Relaxed structures from a DFT study of a free-standing (-201) film of 6 cation layers cut from β (C2/m) Ga2O3; indexed on a 12.2 × 3.0 × 5.8 Å cell, bare

They can include metastable forms, forms that only their symmetry keeps from distorting, and reference structures, such as a clean host or a free molecule. Many lattices were held, and may come from another functional. Learned potentials proposed many of the starting structures, and made any amorphous part.

A film (12 Ga and 18 O atoms), relaxed in r2SCAN+rVV10:
30
Lattice="3.0421 0 0 1.521 7.3714 0 0 0 26.8" pbc="T T F"
O 3.058 5.969 6.997
Ga 1.537 5.148 7.542
O 3.058 0.946 7.688
O 1.537 3.375 7.807
Ga 1.537 0.071 8.383
Ga 3.058 2.546 8.684
O 1.537 6.236 9.261
O 1.537 1.547 9.771
O 3.058 3.972 10.034
Ga 1.537 4.87 10.536
Ga 1.537 1.472 11.601
O 3.058 2.304 12.247
O 3.057 7.121 12.28
O 1.536 4.766 12.396
Ga 3.055 3.81 13.444
Ga 1.536 6.516 13.357
O 3.057 5.56 14.405
O 1.535 3.204 14.52
O 3.056 0.651 14.553
Ga 1.535 1.482 15.199
Ga 3.056 5.459 16.264
O 1.535 6.357 16.767
O 1.535 1.409 17.03
O 3.056 4.093 17.538
Ga 3.057 0.411 18.117
Ga 1.535 2.887 18.417
O 3.056 6.953 18.994
O 3.056 2.011 19.112
Ga 3.055 5.18 19.258
O 1.534 4.36 19.803
